Relaxed structures from a DFT study of these cases, among others:
- the reaction InBr* + F* + HBr(g) → InBr2* + HF(g) at a top In atom (originally bonded to 3 O and 3 F) on fluorinated bixbyite In2O3(111), with 3.4 F per nm²
- gaseous InFBr2
- the reaction InBr* + F* + SiBr4(g) → InBr2* + SiFBr3(g) at a top In atom (originally bonded to 3 O and 3 F) on fluorinated bixbyite In2O3(111), with 3.4 F per nm²
- the reaction In* + 3 F* + 2 SiBr4(g) → In vacancy + InFBr2(g) + 2 SiFBr3(g) at a top In atom (originally bonded to 3 O and 3 F) on fluorinated bixbyite In2O3(111), with 3.4 F per nm²
- a top In atom (originally bonded to 3 O and 3 F) carrying 1 Br (the surface has 1 F fewer) on fluorinated bixbyite In2O3(111), with 3.4 F per nm²
- a top In atom (originally bonded to 3 O and 3 F) carrying 2 Br (the surface has 2 F fewer) on fluorinated bixbyite In2O3(111), with 3.4 F per nm²
- the reaction In* + 3 F* + 2 HBr(g) → In vacancy + InFBr2(g) + 2 HF(g) at a top In atom (originally bonded to 3 O and 3 F) on fluorinated bixbyite In2O3(111), with 3.4 F per nm²
- the reaction In* + 3 F* → In vacancy + InF3(g) at a top In atom (originally bonded to 3 O and 3 F) on fluorinated bixbyite In2O3(111), with 3.4 F per nm²

They can include metastable forms and reference structures, such as a clean host or a free molecule. Learned potentials proposed many of the starting structures, and made any amorphous part.

A slab (2 Br, 10 F, 48 In and 66 O atoms), relaxed in r2SCAN+rVV10 with the first 43 atoms held:
126
Lattice="14.3236 0 0 -7.1618 12.4046 0 0 0 27.5" pbc="T T F"
F 4.151 0.143 6.001
F 12.12 3.526 6
F 5.206 8.733 6
F -0.077 6.39 6.285
F 1.662 9.144 6.285
F -1.592 9.274 6.285
O 3.451 6.006 6.653
O -3.689 6.41 6.653
O 0.23 12.391 6.653
O 8.844 3.03 6.839
O 5.36 3.228 6.839
O 7.274 6.145 6.839
O 10.521 0.148 6.889
O 2.026 3.216 6.889
O 8.93 9.039 6.889
In -1.907 5.341 7.19
In 3.485 8.084 7.189
In -1.586 11.382 7.19
In 3.672 1.929 7.34
In 7.034 1.99 7.258
In 10.812 2.217 7.339
In 9.079 5.097 7.258
In 5.366 5.315 7.258
In 6.993 8.256 7.339
In -0.003 8.269 7.433
In 1.715 5.209 7.535
In -3.512 8.311 7.535
In 1.789 11.287 7.535
In 0.351 2.24 7.654
In -5.401 10.977 7.653
In 5.042 11.591 7.654
O 1.878 0.639 7.798
O 12.827 1.309 7.797
O 6.772 10.455 7.797
O -0.246 4.362 8.107
O 3.502 10.012 8.106
O -3.265 10.432 8.107
O 5.278 0.785 8.201
O 11.001 4.179 8.202
O 5.2 7.438 8.201
O -1.668 7.31 8.318
O 1.661 7.307 8.317
O -0.001 10.191 8.318
O 7.313 2.244 9.325
O 5.451 4.947 9.324
O 8.721 5.209 9.325
O 10.562 1.84 9.544
O 3.473 2.339 9.537
O 7.446 8.223 9.536
O 1.934 4.872 9.706
O -3.912 8.289 9.702
O 1.968 11.647 9.703
O 0.286 2.015 9.84
O -5.565 11.142 9.839
O 5.265 11.65 9.842
In 2.052 0.871 10.169
In 5.413 1.287 10.208
In 12.541 1.34 10.187
In 10.498 4.046 10.207
In 5.569 7.064 10.204
In 6.882 10.187 10.162
In 0.003 4.131 10.319
In -3.581 10.334 10.309
In 3.573 10.343 10.315
In 7.161 4.134 10.358
In 8.755 1.204 10.459
In 3.825 4.218 10.454
In 1.781 6.921 10.47
In 8.902 6.981 10.455
In -2.061 7.397 10.466
In 0.271 10.49 10.469
O -0.3 6.239 10.78
O 1.898 9.027 10.779
O -1.605 9.534 10.777
O 5.185 9.038 10.932
O -3.273 12.38 10.939
O -1.931 3.379 10.951
O 6.866 0.045 11.123
O 10.848 5.927 11.119
O 3.765 6.429 11.117
O 5.601 3.046 11.369
O 8.883 3.328 11.373
O 7.003 6.033 11.371
O 1.649 0.985 12.334
O 7.153 10.484 12.322
O 12.676 0.942 12.373
O 9.104 0.841 12.458
O 0.259 3.919 12.52
O 3.345 4.095 12.455
O 9.042 7.479 12.451
O -3.883 10.207 12.496
O 3.631 10.672 12.51
O 1.484 6.977 12.801
O -1.868 7.629 12.811
O 0.372 10.209 12.81
In -0.348 6.033 12.964
In 2.104 9.09 12.962
In -1.767 9.688 12.964
In -1.744 3.086 13.114
In 5.358 9.342 13.095
In -3.657 12.351 13.107
In -7.128 12.384 13.212
In 7.308 0.014 13.32
In 3.519 6.06 13.315
In 10.652 6.354 13.316
In 8.755 9.286 13.439
In 10.779 0.193 13.478
In 1.951 2.974 13.474
In 8.937 2.971 13.454
In 5.262 3.177 13.45
In 7.295 6.27 13.453
O 3.774 8.12 13.748
O -2.022 5.077 13.755
O -1.783 11.614 13.755
O 7.053 2.119 13.875
O 8.972 5.059 13.873
O 5.48 5.24 13.866
O 3.713 1.849 13.983
O 10.849 2.28 13.995
O 6.94 8.276 13.993
F -5.472 11.378 14.328
F 2.257 4.838 14.649
F -4.126 8.141 14.636
F 1.859 11.934 14.652
Br 5.411 11.327 15.137
Br 0.085 2.02 15.161

A molecule (2 Br, 1 F and 1 In atoms), relaxed in r2SCAN+rVV10:
4
pbc="F F F"
In 0.023 0.016 -0.057
F 0.761 0.473 -1.785
Br -1.306 -2.011 0.063
Br 0.522 1.522 1.778

A molecule (4 Br, 2 F and 2 In atoms), relaxed in r2SCAN+rVV10:
8
pbc="F F F"
In -0.781 -1.152 0.903
F 0.375 -0.915 -0.843
Br 0.62 -2.137 2.62
Br -3.087 -1.524 0.255
In 0.778 1.152 -0.904
F -0.389 0.917 0.834
Br -0.599 2.159 -2.627
Br 3.083 1.499 -0.237
